Relaxed crystal structures

CoZr32Te31 (Cm), relaxed in r2SCAN:
{"group": "Cm", "cell": {"a": 20.301, "b": 15.289, "c": 14.032, "beta": 133.55}, "sites": [["Co", "2a", 0, 0, 0], ["Zr", "2a", 0.1094, 0, 0.3011], ["Zr", "2a", 0.1142, 0, 0.8144], ["Zr", "2a", 0.3632, 0, 0.5009], ["Zr", "2a", 0.3639, 0, 0.0022], ["Zr", "2a", 0.6163, 0, 0.8147], ["Zr", "2a", 0.6172, 0, 0.3174], ["Zr", "2a", 0.8655, 0, 0.5011], ["Zr", "2a", 0.8775, 0, 0.0166], ["Zr", "4b", 0.1132, 0.1113, 0.0103], ["Zr", "4b", 0.1165, 0.2521, 0.3175], ["Zr", "4b", 0.1161, 0.2546, 0.8138], ["Zr", "4b", 0.1218, 0.1281, 0.5086], ["Zr", "4b", 0.1232, 0.3758, 0.0096], ["Zr", "4b", 0.1246, 0.3767, 0.5126], ["Zr", "4b", 0.3638, 0.2477, 0.5013], ["Zr", "4b", 0.365, 0.2445, 0.0032], ["Zr", "4b", 0.371, 0.1234, 0.3212], ["Zr", "4b", 0.3723, 0.1234, 0.8226], ["Zr", "4b", 0.3723, 0.3729, 0.3214], ["Zr", "4b", 0.3855, 0.3822, 0.8336], ["Te", "2a", 0.0144, 0, 0.517], ["Te", "2a", 0.2604, 0, 0.5898], ["Te", "2a", 0.264, 0, 0.0957], ["Te", "2a", 0.515, 0, 0.5216], ["Te", "2a", 0.5157, 0, 0.0224], ["Te", "2a", 0.7655, 0, 0.0978], ["Te", "2a", 0.7688, 0, 0.5984], ["Te", "4b", 0.0148, 0.2524, 0.5205], ["Te", "4b", 0.0158, 0.2504, 0.0227], ["Te", "4b", 0.2192, 0.1234, 0.3005], ["Te", "4b", 0.2208, 0.1248, 0.8022], ["Te", "4b", 0.2231, 0.3748, 0.3043], ["Te", "4b", 0.2295, 0.3765, 0.8094], ["Te", "4b", 0.2603, 0.2459, 0.0939], ["Te", "4b", 0.2667, 0.2513, 0.5997], ["Te", "4b", 0.4724, 0.372, 0.2288], ["Te", "4b", 0.4733, 0.1234, 0.2307], ["Te", "4b", 0.4728, 0.1237, 0.7287], ["Te", "4b", 0.4746, 0.3726, 0.7257]]}

Zr33Te31 (Cm), no spin, relaxed in r2SCAN:
{"group": "Cm", "cell": {"a": 20.38, "b": 15.251, "c": 14.099, "beta": 133.61}, "sites": [["Zr", "2a", 0, 0, -0.0001], ["Zr", "2a", 0.092, 0, 0.2795], ["Zr", "2a", 0.0886, 0, 0.7631], ["Zr", "2a", 0.3364, 0, 0.4515], ["Zr", "2a", 0.3402, 0, -0.0464], ["Zr", "2a", 0.589, 0, 0.7655], ["Zr", "2a", 0.5892, 0, 0.2658], ["Zr", "2a", 0.8383, 0, 0.4504], ["Zr", "2a", 0.8471, 0, -0.0382], ["Zr", "4b", 0.096, 0.1228, -0.0463], ["Zr", "4b", 0.0898, 0.2508, 0.2674], ["Zr", "4b", 0.0904, 0.252, 0.765], ["Zr", "4b", 0.097, 0.128, 0.464], ["Zr", "4b", 0.097, 0.3751, -0.04], ["Zr", "4b", 0.0966, 0.376, 0.4605], ["Zr", "4b", 0.3362, 0.2471, 0.4497], ["Zr", "4b", 0.3414, 0.2489, -0.0463], ["Zr", "4b", 0.3439, 0.1244, 0.2713], ["Zr", "4b", 0.3494, 0.1276, 0.7769], ["Zr", "4b", 0.3463, 0.3748, 0.2736], ["Zr", "4b", 0.3517, 0.3769, 0.7734], ["Te", "2a", -0.0111, 0, 0.4709], ["Te", "2a", 0.2413, 0, 0.5548], ["Te", "2a", 0.2407, 0, 0.0449], ["Te", "2a", 0.4876, 0, 0.4714], ["Te", "2a", 0.49, 0, -0.0272], ["Te", "2a", 0.7387, 0, 0.0476], ["Te", "2a", 0.7399, 0, 0.5457], ["Te", "4b", -0.012, 0.2519, 0.4719], ["Te", "4b", -0.0081, 0.2463, -0.0266], ["Te", "4b", 0.1891, 0.12, 0.2438], ["Te", "4b", 0.1985, 0.1257, 0.7565], ["Te", "4b", 0.1958, 0.3742, 0.2531], ["Te", "4b", 0.201, 0.3765, 0.7572], ["Te", "4b", 0.2397, 0.2503, 0.0472], ["Te", "4b", 0.2388, 0.2505, 0.5472], ["Te", "4b", 0.4481, 0.3745, 0.1831], ["Te", "4b", 0.4468, 0.1249, 0.1797], ["Te", "4b", 0.4467, 0.125, 0.6791], ["Te", "4b", 0.4462, 0.3739, 0.675]]}

RhZr32Te31 (Cm), relaxed in r2SCAN:
{"group": "Cm", "cell": {"a": 20.338, "b": 15.279, "c": 14.024, "beta": 133.58}, "sites": [["Rh", "2a", 0, 0, 0], ["Zr", "2a", 0.0898, 0, 0.2828], ["Zr", "2a", 0.0941, 0, 0.795], ["Zr", "2a", 0.3428, 0, 0.4807], ["Zr", "2a", 0.3438, 0, 0.9819], ["Zr", "2a", 0.5951, 0, 0.7938], ["Zr", "2a", 0.5965, 0, 0.2972], ["Zr", "2a", 0.846, 0, 0.4825], ["Zr", "2a", 0.8523, 0, 0.9931], ["Zr", "4b", 0.0953, 0.2546, 0.7938], ["Zr", "4b", 0.096, 0.1131, 0.9918], ["Zr", "4b", 0.0967, 0.2522, 0.2984], ["Zr", "4b", 0.1023, 0.1285, 0.4898], ["Zr", "4b", 0.1025, 0.3762, 0.9895], ["Zr", "4b", 0.1039, 0.3766, 0.4926], ["Zr", "4b", 0.3437, 0.2483, 0.4819], ["Zr", "4b", 0.3448, 0.2463, 0.9833], ["Zr", "4b", 0.3503, 0.1242, 0.3009], ["Zr", "4b", 0.3518, 0.1238, 0.8028], ["Zr", "4b", 0.3522, 0.3738, 0.3017], ["Zr", "4b", 0.3637, 0.3844, 0.8159], ["Te", "2a", 0.2406, 0, 0.5708], ["Te", "2a", 0.2457, 0, 0.0766], ["Te", "2a", 0.4936, 0, 0.5003], ["Te", "2a", 0.495, 0, 0.0022], ["Te", "2a", 0.7446, 0, 0.0768], ["Te", "2a", 0.748, 0, 0.5794], ["Te", "2a", 0.995, 0, 0.4982], ["Te", "4b", 0.199, 0.1234, 0.2804], ["Te", "4b", 0.2007, 0.1253, 0.7829], ["Te", "4b", 0.2031, 0.3751, 0.2847], ["Te", "4b", 0.2072, 0.3765, 0.7877], ["Te", "4b", 0.2409, 0.2474, 0.0745], ["Te", "4b", 0.2472, 0.2522, 0.5814], ["Te", "4b", 0.452, 0.1239, 0.7083], ["Te", "4b", 0.453, 0.124, 0.2103], ["Te", "4b", 0.4528, 0.3728, 0.2095], ["Te", "4b", 0.4541, 0.3729, 0.7069], ["Te", "4b", 0.4941, 0.248, 0.5004], ["Te", "4b", 0.4954, 0.2502, 0.0027]]}

Zr32SiTe31 (Cm), relaxed in r2SCAN:
{"group": "Cm", "cell": {"a": 20.359, "b": 15.22, "c": 13.995, "beta": 133.33}, "sites": [["Zr", "2a", 0, 0, 0], ["Zr", "2a", 0.0004, 0, 0.5013], ["Zr", "2a", 0.2494, 0, 0.6866], ["Zr", "2a", 0.2601, 0, 0.1956], ["Zr", "2a", 0.4947, 0, 0.4867], ["Zr", "2a", 0.499, 0, 0.9991], ["Zr", "2a", 0.7484, 0, 0.6871], ["Zr", "2a", 0.7487, 0, 0.1878], ["Zr", "4b", 0.0063, 0.3732, 0.6938], ["Zr", "4b", 0.0069, 0.1248, 0.195], ["Zr", "4b", 0.0079, 0.1241, 0.697], ["Zr", "4b", 0.2489, 0.2506, 0.6874], ["Zr", "4b", 0.2494, 0.2522, 0.1889], ["Zr", "4b", 0.2563, 0.1264, 0.5061], ["Zr", "4b", 0.2562, 0.3758, 0.5069], ["Zr", "4b", 0.2566, 0.3762, 0.0072], ["Zr", "4b", 0.2641, 0.1207, 0.0143], ["Zr", "4b", 0.4995, 0.1149, 0.1952], ["Zr", "4b", 0.4995, 0.2522, 0.9988], ["Zr", "4b", 0.4999, 0.2508, 0.5011], ["Si", "2a", 0.3937, 0, 0.1985], ["Te", "2a", 0.1495, 0, 0.2815], ["Te", "2a", 0.151, 0, 0.7823], ["Te", "2a", 0.3986, 0, 0.7035], ["Te", "2a", 0.6458, 0, 0.7759], ["Te", "2a", 0.6476, 0, 0.2801], ["Te", "2a", 0.8993, 0, 0.2069], ["Te", "2a", 0.8991, 0, 0.7067], ["Te", "4b", 0.1063, 0.3753, 0.4887], ["Te", "4b", 0.1063, 0.375, 0.9881], ["Te", "4b", 0.1073, 0.1251, 0.4892], ["Te", "4b", 0.111, 0.1238, 0.9924], ["Te", "4b", 0.1456, 0.2529, 0.2794], ["Te", "4b", 0.1501, 0.2489, 0.7829], ["Te", "4b", 0.3566, 0.1266, 0.4137], ["Te", "4b", 0.3572, 0.3755, 0.9145], ["Te", "4b", 0.3574, 0.3758, 0.4154], ["Te", "4b", 0.3581, 0.1256, 0.9127], ["Te", "4b", 0.3989, 0.2501, 0.2067], ["Te", "4b", 0.399, 0.251, 0.7059]]}

ZnZr32Te31 (Cm), relaxed in r2SCAN:
{"group": "Cm", "cell": {"a": 20.373, "b": 15.224, "c": 14.029, "beta": 133.49}, "sites": [["Zn", "2a", 0, 0, 0], ["Zr", "2a", 0.0984, 0, 0.2869], ["Zr", "2a", 0.1013, 0, 0.7928], ["Zr", "2a", 0.3497, 0, 0.4807], ["Zr", "2a", 0.3513, 0, 0.9817], ["Zr", "2a", 0.6024, 0, 0.296], ["Zr", "2a", 0.6018, 0, 0.7945], ["Zr", "2a", 0.851, 0, 0.4807], ["Zr", "2a", 0.8593, 0, 0.9907], ["Zr", "4b", 0.102, 0.2506, 0.2962], ["Zr", "4b", 0.1016, 0.2515, 0.7934], ["Zr", "4b", 0.1052, 0.1176, 0.9884], ["Zr", "4b", 0.1082, 0.1271, 0.4889], ["Zr", "4b", 0.1089, 0.374, 0.9893], ["Zr", "4b", 0.1097, 0.3762, 0.4912], ["Zr", "4b", 0.35, 0.2494, 0.4809], ["Zr", "4b", 0.352, 0.2484, 0.9827], ["Zr", "4b", 0.3571, 0.1241, 0.3005], ["Zr", "4b", 0.3578, 0.3738, 0.3005], ["Zr", "4b", 0.3596, 0.1251, 0.8026], ["Zr", "4b", 0.3645, 0.3777, 0.8063], ["Te", "2a", 0.0003, 0, 0.4977], ["Te", "2a", 0.2487, 0, 0.5728], ["Te", "2a", 0.2514, 0, 0.0747], ["Te", "2a", 0.5004, 0, 0.5003], ["Te", "2a", 0.5017, 0, 0.0013], ["Te", "2a", 0.7504, 0, 0.0758], ["Te", "2a", 0.7533, 0, 0.5772], ["Te", "4b", 0.0003, 0.2512, 0.4996], ["Te", "4b", 0.0021, 0.2473, 0.0019], ["Te", "4b", 0.2062, 0.1235, 0.2798], ["Te", "4b", 0.2084, 0.3747, 0.2829], ["Te", "4b", 0.209, 0.1252, 0.7827], ["Te", "4b", 0.2121, 0.3758, 0.7861], ["Te", "4b", 0.249, 0.2478, 0.074], ["Te", "4b", 0.2518, 0.2511, 0.5774], ["Te", "4b", 0.4595, 0.1246, 0.2094], ["Te", "4b", 0.4592, 0.1248, 0.7085], ["Te", "4b", 0.4587, 0.3741, 0.2085], ["Te", "4b", 0.4599, 0.3745, 0.7067]]}

PtZr32Te31 (Cm), no spin, relaxed in r2SCAN:
{"group": "Cm", "cell": {"a": 20.369, "b": 15.253, "c": 14.009, "beta": 133.53}, "sites": [["Pt", "2a", 0.0023, 0, 0.0064], ["Zr", "2a", 0.0886, 0, 0.2784], ["Zr", "2a", 0.0942, 0, 0.795], ["Zr", "2a", 0.3431, 0, 0.4807], ["Zr", "2a", 0.3439, 0, 0.982], ["Zr", "2a", 0.5954, 0, 0.7947], ["Zr", "2a", 0.5962, 0, 0.2968], ["Zr", "2a", 0.8461, 0, 0.4833], ["Zr", "2a", 0.8503, 0, 0.9907], ["Zr", "4b", 0.0949, 0.2533, 0.7941], ["Zr", "4b", 0.0984, 0.1167, 0.9923], ["Zr", "4b", 0.0963, 0.2517, 0.2978], ["Zr", "4b", 0.1022, 0.1286, 0.4893], ["Zr", "4b", 0.1025, 0.3757, 0.9901], ["Zr", "4b", 0.1038, 0.3763, 0.4925], ["Zr", "4b", 0.3443, 0.2492, 0.4826], ["Zr", "4b", 0.3448, 0.2476, 0.983], ["Zr", "4b", 0.3507, 0.1243, 0.3011], ["Zr", "4b", 0.3517, 0.1241, 0.8021], ["Zr", "4b", 0.3522, 0.374, 0.3021], ["Zr", "4b", 0.3608, 0.3826, 0.8137], ["Te", "2a", 0.2401, 0, 0.5696], ["Te", "2a", 0.2454, 0, 0.0765], ["Te", "2a", 0.4937, 0, 0.5003], ["Te", "2a", 0.4946, 0, 0.0017], ["Te", "2a", 0.7446, 0, 0.0772], ["Te", "2a", 0.7474, 0, 0.5793], ["Te", "2a", 0.9951, 0, 0.499], ["Te", "4b", 0.2004, 0.1243, 0.2816], ["Te", "4b", 0.2012, 0.1254, 0.7829], ["Te", "4b", 0.2031, 0.3752, 0.2848], ["Te", "4b", 0.2058, 0.3761, 0.7865], ["Te", "4b", 0.2419, 0.2481, 0.0749], ["Te", "4b", 0.2469, 0.2521, 0.5805], ["Te", "4b", 0.4522, 0.124, 0.7087], ["Te", "4b", 0.453, 0.1243, 0.21], ["Te", "4b", 0.4525, 0.3734, 0.2092], ["Te", "4b", 0.4539, 0.3735, 0.7083], ["Te", "4b", 0.4942, 0.2485, 0.5006], ["Te", "4b", 0.495, 0.2507, 0.0023]]}

Zr32GeTe31 (Cm), relaxed in r2SCAN:
{"group": "Cm", "cell": {"a": 20.371, "b": 15.216, "c": 13.995, "beta": 133.32}, "sites": [["Zr", "2a", 0, 0, 0], ["Zr", "2a", 0.0004, 0, 0.5007], ["Zr", "2a", 0.2498, 0, 0.1889], ["Zr", "2a", 0.2532, 0, 0.6991], ["Zr", "2a", 0.49, 0, 0.993], ["Zr", "2a", 0.4994, 0, 0.501], ["Zr", "2a", 0.749, 0, 0.188], ["Zr", "2a", 0.7485, 0, 0.6866], ["Zr", "4b", 0.2411, 0.3758, 0.491], ["Zr", "4b", 0.2423, 0.1266, 0.4936], ["Zr", "4b", 0.242, 0.3751, 0.9928], ["Zr", "4b", 0.2482, 0.1165, 0.9928], ["Zr", "4b", 0.2489, 0.2506, 0.6868], ["Zr", "4b", 0.2494, 0.2518, 0.189], ["Zr", "4b", 0.4859, 0.1216, 0.1746], ["Zr", "4b", 0.4925, 0.1262, 0.6817], ["Zr", "4b", 0.4921, 0.376, 0.1806], ["Zr", "4b", 0.4927, 0.3757, 0.6811], ["Zr", "4b", 0.4994, 0.2517, 0.9991], ["Zr", "4b", 0.4999, 0.2505, 0.5004], ["Ge", "2a", 0.3534, 0, 0.9867], ["Te", "2a", 0.101, 0, 0.9078], ["Te", "2a", 0.1025, 0, 0.4111], ["Te", "2a", 0.3502, 0, 0.4841], ["Te", "2a", 0.5981, 0, 0.4056], ["Te", "2a", 0.5995, 0, 0.9066], ["Te", "2a", 0.8499, 0, 0.4814], ["Te", "2a", 0.8496, 0, 0.981], ["Te", "4b", 0.0988, 0.251, 0.4051], ["Te", "4b", 0.1028, 0.2475, 0.9082], ["Te", "4b", 0.1384, 0.3761, 0.196], ["Te", "4b", 0.1423, 0.1251, 0.1995], ["Te", "4b", 0.1424, 0.1248, 0.6991], ["Te", "4b", 0.1415, 0.3749, 0.6987], ["Te", "4b", 0.3499, 0.2499, 0.9813], ["Te", "4b", 0.3499, 0.2509, 0.482], ["Te", "4b", 0.3909, 0.1254, 0.2749], ["Te", "4b", 0.3914, 0.3756, 0.7726], ["Te", "4b", 0.392, 0.1264, 0.774], ["Te", "4b", 0.3916, 0.3754, 0.2734]]}

CuZr32Te31 (Cm), relaxed in r2SCAN:
{"group": "Cm", "cell": {"a": 20.37, "b": 15.213, "c": 14.006, "beta": 133.42}, "sites": [["Cu", "2a", 0, 0, 0], ["Zr", "2a", 0.0981, 0, 0.2892], ["Zr", "2a", 0.1, 0, 0.7969], ["Zr", "2a", 0.3488, 0, 0.4837], ["Zr", "2a", 0.3499, 0, 0.9846], ["Zr", "2a", 0.6001, 0, 0.7969], ["Zr", "2a", 0.6012, 0, 0.2985], ["Zr", "2a", 0.8502, 0, 0.4838], ["Zr", "2a", 0.8559, 0, 0.991], ["Zr", "4b", 0.0999, 0.2513, 0.7961], ["Zr", "4b", 0.1013, 0.2508, 0.2994], ["Zr", "4b", 0.1043, 0.1168, 0.9931], ["Zr", "4b", 0.1074, 0.1272, 0.4915], ["Zr", "4b", 0.1074, 0.3742, 0.9919], ["Zr", "4b", 0.1087, 0.3761, 0.4941], ["Zr", "4b", 0.3491, 0.2495, 0.4841], ["Zr", "4b", 0.3503, 0.2482, 0.9852], ["Zr", "4b", 0.3564, 0.1243, 0.3036], ["Zr", "4b", 0.357, 0.3741, 0.3034], ["Zr", "4b", 0.3581, 0.1254, 0.8055], ["Zr", "4b", 0.3637, 0.3806, 0.8115], ["Te", "2a", 0.2473, 0, 0.5748], ["Te", "2a", 0.2508, 0, 0.0785], ["Te", "2a", 0.4993, 0, 0.503], ["Te", "2a", 0.5002, 0, 0.0037], ["Te", "2a", 0.7489, 0, 0.0781], ["Te", "2a", 0.7518, 0, 0.5797], ["Te", "2a", 0.9996, 0, 0.501], ["Te", "4b", 0.0006, 0.2468, 0.0048], ["Te", "4b", 0.2056, 0.1236, 0.283], ["Te", "4b", 0.2074, 0.1251, 0.7854], ["Te", "4b", 0.2076, 0.3748, 0.2858], ["Te", "4b", 0.2103, 0.3756, 0.7882], ["Te", "4b", 0.2473, 0.2476, 0.0765], ["Te", "4b", 0.2513, 0.2515, 0.5812], ["Te", "4b", 0.4578, 0.1248, 0.7111], ["Te", "4b", 0.4582, 0.3744, 0.211], ["Te", "4b", 0.4585, 0.1247, 0.2122], ["Te", "4b", 0.4585, 0.3746, 0.7103], ["Te", "4b", 0.4993, 0.2491, 0.5026]]}

FeZr32Te31 (Cm), relaxed in r2SCAN:
{"group": "Cm", "cell": {"a": 20.349, "b": 15.24, "c": 14.039, "beta": 133.51}, "sites": [["Fe", "2a", 0, 0, 0], ["Zr", "2a", 0.1001, 0, 0.2882], ["Zr", "2a", 0.1034, 0, 0.7958], ["Zr", "2a", 0.352, 0, 0.4816], ["Zr", "2a", 0.3541, 0, 0.9842], ["Zr", "2a", 0.6052, 0, 0.796], ["Zr", "2a", 0.6057, 0, 0.2979], ["Zr", "2a", 0.8547, 0, 0.483], ["Zr", "2a", 0.8656, 0, 0.9955], ["Zr", "4b", 0.1052, 0.253, 0.7957], ["Zr", "4b", 0.1057, 0.2516, 0.2987], ["Zr", "4b", 0.1078, 0.1184, 0.9897], ["Zr", "4b", 0.1118, 0.1276, 0.4918], ["Zr", "4b", 0.1122, 0.3756, 0.9911], ["Zr", "4b", 0.1132, 0.3764, 0.4933], ["Zr", "4b", 0.3528, 0.2482, 0.4823], ["Zr", "4b", 0.355, 0.2469, 0.9846], ["Zr", "4b", 0.3599, 0.1239, 0.3022], ["Zr", "4b", 0.3624, 0.1245, 0.8046], ["Zr", "4b", 0.3618, 0.3738, 0.3036], ["Zr", "4b", 0.3719, 0.3809, 0.8122], ["Te", "2a", 0.0042, 0, 0.5006], ["Te", "2a", 0.2518, 0, 0.5748], ["Te", "2a", 0.2543, 0, 0.0768], ["Te", "2a", 0.5035, 0, 0.5024], ["Te", "2a", 0.5049, 0, 0.0036], ["Te", "2a", 0.7546, 0, 0.0785], ["Te", "2a", 0.7568, 0, 0.5787], ["Te", "4b", 0.0039, 0.252, 0.5024], ["Te", "4b", 0.0056, 0.249, 0.0041], ["Te", "4b", 0.2075, 0.1227, 0.2791], ["Te", "4b", 0.2114, 0.1252, 0.7848], ["Te", "4b", 0.2121, 0.3748, 0.285], ["Te", "4b", 0.2174, 0.3767, 0.7892], ["Te", "4b", 0.2523, 0.2482, 0.0766], ["Te", "4b", 0.2556, 0.2512, 0.5801], ["Te", "4b", 0.462, 0.1241, 0.71], ["Te", "4b", 0.4624, 0.3731, 0.2119], ["Te", "4b", 0.4625, 0.1242, 0.2116], ["Te", "4b", 0.4627, 0.3732, 0.7076]]}

Zr32IrTe31 (Cm), relaxed in r2SCAN:
{"group": "Cm", "cell": {"a": 20.309, "b": 15.336, "c": 14.032, "beta": 133.63}, "sites": [["Zr", "2a", 0, 0, 0], ["Zr", "2a", 0.0005, 0, 0.5012], ["Zr", "2a", 0.2492, 0, 0.187], ["Zr", "2a", 0.2572, 0, 0.7074], ["Zr", "2a", 0.4867, 0, 0.9824], ["Zr", "2a", 0.4968, 0, 0.499], ["Zr", "2a", 0.7461, 0, 0.6837], ["Zr", "2a", 0.7474, 0, 0.1877], ["Zr", "4b", 0.2389, 0.377, 0.4889], ["Zr", "4b", 0.24, 0.3769, 0.9919], ["Zr", "4b", 0.2416, 0.1289, 0.493], ["Zr", "4b", 0.2469, 0.253, 0.6839], ["Zr", "4b", 0.247, 0.2564, 0.1878], ["Zr", "4b", 0.2497, 0.111, 0.9894], ["Zr", "4b", 0.4776, 0.1186, 0.1661], ["Zr", "4b", 0.4908, 0.1269, 0.6796], ["Zr", "4b", 0.4918, 0.3775, 0.18], ["Zr", "4b", 0.4927, 0.3762, 0.6807], ["Zr", "4b", 0.4985, 0.2555, 0.999], ["Zr", "4b", 0.4991, 0.252, 0.4997], ["Ir", "2a", 0.3547, 0, 0.992], ["Te", "2a", 0.0989, 0, 0.9056], ["Te", "2a", 0.1043, 0, 0.4137], ["Te", "2a", 0.3483, 0, 0.4845], ["Te", "2a", 0.5937, 0, 0.4014], ["Te", "2a", 0.5977, 0, 0.9033], ["Te", "2a", 0.848, 0, 0.9792], ["Te", "2a", 0.8491, 0, 0.481], ["Te", "4b", 0.0966, 0.2517, 0.4012], ["Te", "4b", 0.103, 0.2466, 0.9074], ["Te", "4b", 0.1338, 0.377, 0.192], ["Te", "4b", 0.1397, 0.3753, 0.6963], ["Te", "4b", 0.1431, 0.1252, 0.1995], ["Te", "4b", 0.1436, 0.1242, 0.6996], ["Te", "4b", 0.3476, 0.2521, 0.979], ["Te", "4b", 0.3485, 0.2527, 0.4811], ["Te", "4b", 0.3878, 0.1281, 0.2752], ["Te", "4b", 0.3904, 0.3768, 0.7713], ["Te", "4b", 0.3911, 0.1288, 0.7724], ["Te", "4b", 0.3909, 0.3766, 0.2734]]}

HfZr32Te31 (Cm), relaxed in r2SCAN:
{"group": "Cm", "cell": {"a": 20.378, "b": 15.277, "c": 14.118, "beta": 133.75}, "sites": [["Hf", "2a", 0, 0, 0], ["Zr", "2a", 0.0858, 0, 0.7687], ["Zr", "2a", 0.0873, 0, 0.2819], ["Zr", "2a", 0.3337, 0, 0.4559], ["Zr", "2a", 0.3382, 0, 0.9596], ["Zr", "2a", 0.5873, 0, 0.7711], ["Zr", "2a", 0.5876, 0, 0.2724], ["Zr", "2a", 0.8364, 0, 0.4567], ["Zr", "2a", 0.8471, 0, 0.9702], ["Zr", "4b", 0.0875, 0.2509, 0.2732], ["Zr", "4b", 0.0885, 0.253, 0.7707], ["Zr", "4b", 0.0943, 0.1249, 0.9589], ["Zr", "4b", 0.0952, 0.1277, 0.4704], ["Zr", "4b", 0.0952, 0.3754, 0.9656], ["Zr", "4b", 0.0951, 0.3762, 0.4672], ["Zr", "4b", 0.334, 0.2468, 0.4549], ["Zr", "4b", 0.3397, 0.2484, 0.9605], ["Zr", "4b", 0.3415, 0.1241, 0.2767], ["Zr", "4b", 0.3444, 0.3745, 0.2798], ["Zr", "4b", 0.347, 0.1269, 0.7823], ["Zr", "4b", 0.3509, 0.3769, 0.7806], ["Te", "2a", 0.2382, 0, 0.0501], ["Te", "2a", 0.2388, 0, 0.5593], ["Te", "2a", 0.4856, 0, 0.4771], ["Te", "2a", 0.4881, 0, 0.9785], ["Te", "2a", 0.7374, 0, 0.0537], ["Te", "2a", 0.7388, 0, 0.5529], ["Te", "2a", 0.987, 0, 0.477], ["Te", "4b", 0.1858, 0.1198, 0.2477], ["Te", "4b", 0.1937, 0.3742, 0.2591], ["Te", "4b", 0.1961, 0.1258, 0.7622], ["Te", "4b", 0.1998, 0.3768, 0.7641], ["Te", "4b", 0.237, 0.2503, 0.5532], ["Te", "4b", 0.2383, 0.2508, 0.0532], ["Te", "4b", 0.4444, 0.1245, 0.6843], ["Te", "4b", 0.444, 0.373, 0.6799], ["Te", "4b", 0.445, 0.1246, 0.1861], ["Te", "4b", 0.4456, 0.3741, 0.1894], ["Te", "4b", 0.486, 0.2477, 0.4773], ["Te", "4b", 0.49, 0.2523, 0.9794]]}

RhZr32Te31 (Cm), no spin, relaxed in r2SCAN:
{"group": "Cm", "cell": {"a": 20.343, "b": 15.261, "c": 14.029, "beta": 133.58}, "sites": [["Rh", "2a", -0.0004, 0, -0.0005], ["Zr", "2a", 0.0899, 0, 0.2832], ["Zr", "2a", 0.0943, 0, 0.7952], ["Zr", "2a", 0.3427, 0, 0.4807], ["Zr", "2a", 0.3438, 0, 0.9821], ["Zr", "2a", 0.5951, 0, 0.7938], ["Zr", "2a", 0.5963, 0, 0.2969], ["Zr", "2a", 0.846, 0, 0.4826], ["Zr", "2a", 0.8527, 0, 0.994], ["Zr", "4b", 0.0954, 0.2547, 0.7938], ["Zr", "4b", 0.096, 0.1131, 0.9917], ["Zr", "4b", 0.0967, 0.2522, 0.2984], ["Zr", "4b", 0.1024, 0.1285, 0.4901], ["Zr", "4b", 0.1025, 0.3763, 0.9895], ["Zr", "4b", 0.1037, 0.3767, 0.4924], ["Zr", "4b", 0.3437, 0.2483, 0.4819], ["Zr", "4b", 0.3451, 0.2472, 0.9834], ["Zr", "4b", 0.3502, 0.1243, 0.3008], ["Zr", "4b", 0.352, 0.1241, 0.8027], ["Zr", "4b", 0.3522, 0.3738, 0.3018], ["Zr", "4b", 0.3636, 0.3841, 0.8153], ["Te", "2a", 0.2408, 0, 0.5712], ["Te", "2a", 0.2458, 0, 0.0767], ["Te", "2a", 0.4934, 0, 0.5001], ["Te", "2a", 0.4949, 0, 0.0021], ["Te", "2a", 0.7447, 0, 0.0768], ["Te", "2a", 0.7479, 0, 0.5791], ["Te", "2a", 0.9951, 0, 0.4986], ["Te", "4b", 0.199, 0.1234, 0.2803], ["Te", "4b", 0.2011, 0.1255, 0.7833], ["Te", "4b", 0.203, 0.3752, 0.2845], ["Te", "4b", 0.2072, 0.3767, 0.7875], ["Te", "4b", 0.2409, 0.2476, 0.0744], ["Te", "4b", 0.2472, 0.2524, 0.5812], ["Te", "4b", 0.452, 0.1239, 0.7084], ["Te", "4b", 0.4528, 0.1242, 0.2101], ["Te", "4b", 0.4529, 0.373, 0.2099], ["Te", "4b", 0.4542, 0.3728, 0.707], ["Te", "4b", 0.4941, 0.248, 0.5005], ["Te", "4b", 0.4956, 0.2502, 0.0029]]}

Zr2GeSi (P-6m2), no spin, relaxed in r2SCAN:
{"group": "P-6m2", "cell": {"a": 4.091, "c": 6.034}, "sites": [["Si", "1a", 0, 0, 0], ["Ge", "1b", 0, 0, 0.5], ["Zr", "2h", "1/3", "2/3", 0.2479]]}
